Relaxed point defects in LiY4Si2Ga (I4/mcm)

Each is one defect in a periodic cell, named by the atoms that it adds and removes. Nearby atoms may have rearranged, and its site needn't be the most stable one. Unless it was free, the lattice is the bulk crystal's, which may come from another functional.

One Li vacancy (Ga8Li7Si16Y32), relaxed in r2SCAN:
63
Lattice="-7.2705 -7.2705 0 7.2705 -7.2705 0 0 0 14.3485" pbc="T T T"
Si 0.882 -11.692 0
Si -0.846 -10.059 0
Si -4.421 -8.152 0
Si 2.789 -8.116 0
Li 0 -7.27 0
Si -2.789 -6.425 0
Si 4.421 -6.389 0
Si 0.846 -4.482 0
Li -3.635 -3.635 0
Li 3.635 -3.635 0
Si -0.882 -2.849 0
Y -1.263 -12.231 1.963
Y 1.301 -9.606 2.004
Y -2.335 -8.571 2.004
Y 4.961 -8.534 1.963
Y -4.961 -6.007 1.963
Y 2.335 -5.97 2.004
Y -1.301 -4.935 2.004
Y 1.263 -2.31 1.963
Ga 0 -7.27 3.595
Ga -3.635 -3.635 3.571
Ga 3.635 -3.635 3.571
Ga 0 0 3.666
Y 1.29 -12.199 5.175
Y -1.292 -9.617 5.179
Y -4.929 -8.561 5.175
Y 2.346 -8.563 5.179
Y -2.346 -5.978 5.179
Y 4.929 -5.98 5.175
Y 1.292 -4.924 5.179
Y -1.29 -2.342 5.175
Si -0.848 -11.751 7.174
Si 0.846 -10.058 7.174
Si -2.788 -8.117 7.174
Si 4.481 -8.118 7.174
Li 0 -7.27 7.174
Si -4.481 -6.423 7.174
Si 2.788 -6.424 7.174
Si -0.846 -4.483 7.174
Li -3.635 -3.635 7.174
Li 3.635 -3.635 7.174
Si 0.848 -2.79 7.174
Li 0 0 7.174
Y 1.29 -12.199 9.174
Y -1.292 -9.617 9.169
Y -4.929 -8.561 9.174
Y 2.346 -8.563 9.169
Y -2.346 -5.978 9.169
Y 4.929 -5.98 9.174
Y 1.292 -4.924 9.169
Y -1.29 -2.342 9.174
Ga 0 0 10.682
Ga 0 -7.27 10.753
Ga -3.635 -3.635 10.777
Ga 3.635 -3.635 10.777
Y 1.301 -9.606 12.345
Y -2.335 -8.571 12.345
Y 2.335 -5.97 12.345
Y -1.301 -4.935 12.345
Y -1.263 -12.231 12.385
Y 4.961 -8.534 12.385
Y -4.961 -6.007 12.385
Y 1.263 -2.31 12.385

One Y vacancy (Ga8Li8Si16Y31), relaxed in r2SCAN:
63
Lattice="-7.2705 -7.2705 0 7.2705 -7.2705 0 0 0 14.3485" pbc="T T T"
Li -0.003 -14.516 0.013
Li -3.61 -10.908 0.013
Si -4.468 -8.103 0.01
Si 2.81 -8.095 0.018
Si -2.783 -6.418 0.02
Si 0.858 -4.47 0.02
Si -0.835 -2.778 0.02
Li 3.521 -10.83 0.142
Li 0.076 -7.384 0.142
Y -1.26 -12.165 1.982
Y 4.902 -8.573 2.002
Y -2.296 -8.542 1.994
Y 2.333 -6.004 2.002
Y -4.907 -5.932 1.994
Y -1.278 -4.913 2.021
Y 1.312 -2.323 2.001
Ga 0.023 -14.502 3.566
Ga -3.596 -10.882 3.566
Ga -0.039 -7.212 3.642
Ga -3.577 -3.674 3.642
Y 2.312 -8.594 5.061
Y 1.3 -12.223 5.199
Y -1.318 -9.606 5.199
Y -4.929 -8.564 5.177
Y -2.353 -5.989 5.197
Y 4.913 -5.993 5.153
Y 1.298 -4.926 5.163
Y -1.291 -2.337 5.163
Li 3.633 -10.897 7.131
Si 0.841 -10.064 7.146
Si 4.455 -8.138 7.144
Li 0.008 -7.273 7.131
Si 2.767 -6.451 7.144
Si -0.854 -11.76 7.168
Si -2.8 -8.125 7.191
Si -4.49 -6.435 7.191
Si -0.847 -4.482 7.176
Li 3.63 -3.638 7.181
Si 0.844 -2.791 7.169
Li -0.003 -0.006 7.181
Y 1.288 -12.193 9.166
Y -1.287 -9.618 9.166
Y -4.935 -8.57 9.181
Y 2.336 -8.569 9.152
Y -2.345 -5.98 9.177
Y 4.911 -5.994 9.152
Y 1.288 -4.934 9.162
Y -1.299 -2.347 9.162
Ga 3.638 -10.901 10.742
Ga 0.005 -7.268 10.742
Ga 7.266 -7.269 10.753
Ga 3.637 -3.639 10.753
Y -1.281 -12.186 12.331
Y 1.298 -9.608 12.365
Y 4.921 -8.572 12.362
Y -2.312 -8.549 12.362
Y 2.334 -5.985 12.362
Y -4.913 -5.948 12.362
Y -1.287 -4.923 12.375
Y 1.296 -2.339 12.358
Si 0.837 -11.747 14.332
Si -0.841 -10.068 14.332
Si 4.498 -6.408 14.343

One Ga vacancy (Ga7Li8Si16Y32), relaxed in r2SCAN:
63
Lattice="-7.2705 -7.2705 0 7.2705 -7.2705 0 0 0 14.3485" pbc="T T T"
Si 0.824 -11.778 0.009
Si -0.862 -10.06 0.013
Si -4.507 -8.094 0.009
Si 2.789 -8.133 0.013
Li 0 -7.27 0.028
Si -2.789 -6.408 0.013
Si 4.507 -6.447 0.009
Si 0.862 -4.481 0.013
Li -3.635 -3.635 0
Li 3.635 -3.635 0
Si -0.824 -2.763 0.009
Y -1.317 -12.166 2.006
Y 1.26 -9.646 2.019
Y 4.895 -8.588 2.006
Y -2.375 -8.53 2.019
Y -4.895 -5.953 2.006
Y 2.375 -6.011 2.019
Y -1.26 -4.895 2.019
Y 1.317 -2.375 2.006
Ga 0 -7.27 3.587
Ga -3.635 -3.635 3.587
Ga 3.635 -3.635 3.587
Y 1.317 -12.166 5.169
Y -1.26 -9.646 5.155
Y -4.895 -8.588 5.169
Y 2.375 -8.53 5.155
Y -2.375 -6.011 5.155
Y 4.895 -5.953 5.169
Y 1.26 -4.895 5.155
Y -1.317 -2.375 5.169
Li 0 -7.27 7.146
Si -0.824 -11.778 7.166
Si 0.862 -10.06 7.162
Si -2.789 -8.133 7.162
Si 4.507 -8.094 7.166
Si -4.507 -6.447 7.166
Si 2.789 -6.408 7.162
Si -0.862 -4.481 7.162
Li -3.635 -3.635 7.175
Li 3.635 -3.635 7.175
Si 0.824 -2.763 7.166
Li 0 0 7.279
Y 1.301 -12.193 9.174
Y -1.278 -9.621 9.161
Y -4.923 -8.571 9.174
Y 2.35 -8.549 9.161
Y -2.35 -5.992 9.161
Y 4.923 -5.97 9.174
Y 1.278 -4.92 9.161
Y -1.301 -2.348 9.174
Ga 0 -7.27 10.761
Ga -3.635 -3.635 10.761
Ga 3.635 -3.635 10.761
Ga 0 0 10.761
Y -1.301 -12.193 12.349
Y 4.923 -8.571 12.349
Y -4.923 -5.97 12.349
Y 1.301 -2.348 12.349
Y 1.278 -9.621 12.362
Y -2.35 -8.549 12.362
Y 2.35 -5.992 12.362
Y -1.278 -4.92 12.362
Li 0 0 14.243

One Si vacancy (Ga8Li8Si15Y32), relaxed in r2SCAN:
63
Lattice="-7.2705 -7.2705 0 7.2705 -7.2705 0 0 0 14.3485" pbc="T T T"
Si 0.882 -11.723 0
Si -0.817 -10.024 0
Si -4.489 -8.125 0
Li 7.265 -7.265 0
Li -0.143 -7.24 0
Si -2.791 -6.426 0
Si 4.472 -6.434 0
Si 0.842 -4.51 0
Li -3.605 -3.778 0
Li 3.64 -3.641 0
Si -0.875 -2.793 0
Y -1.295 -12.201 1.982
Y 1.243 -9.663 2.043
Y -2.362 -8.567 2.008
Y 4.931 -8.536 1.992
Y -4.932 -5.997 2.008
Y 2.37 -5.975 1.992
Y -1.288 -4.924 2.008
Y 1.28 -2.355 1.994
Ga 3.626 -10.892 3.564
Ga 0.014 -7.28 3.564
Ga 3.619 -3.645 3.575
Ga -0.01 -0.017 3.575
Y 1.286 -12.19 5.168
Y -1.285 -9.619 5.168
Y -4.917 -8.552 5.173
Y 2.355 -8.551 5.165
Y -2.342 -5.977 5.167
Y 4.929 -5.977 5.174
Y 1.291 -4.924 5.173
Y -1.288 -2.344 5.173
Li 0.002 -14.536 7.174
Si -0.843 -11.749 7.174
Li -3.63 -10.904 7.174
Li 3.633 -10.899 7.174
Si 0.856 -10.049 7.174
Si -2.777 -8.111 7.174
Si 4.487 -8.114 7.174
Li 0.007 -7.273 7.174
Si -4.476 -6.413 7.174
Si 2.791 -6.419 7.174
Si -0.846 -4.482 7.174
Si 0.849 -2.786 7.174
Y 1.286 -12.19 9.18
Y -1.285 -9.619 9.18
Y -4.917 -8.552 9.176
Y 2.355 -8.551 9.183
Y -2.342 -5.977 9.181
Y 4.929 -5.977 9.175
Y 1.291 -4.924 9.175
Y -1.288 -2.344 9.175
Ga 3.626 -10.892 10.784
Ga 0.014 -7.28 10.784
Ga 3.619 -3.645 10.774
Ga -0.01 -0.017 10.774
Y 1.243 -9.663 12.305
Y -2.362 -8.567 12.341
Y -4.932 -5.997 12.341
Y -1.288 -4.924 12.341
Y -1.295 -12.201 12.366
Y 4.931 -8.536 12.357
Y 2.37 -5.975 12.357
Y 1.28 -2.355 12.354
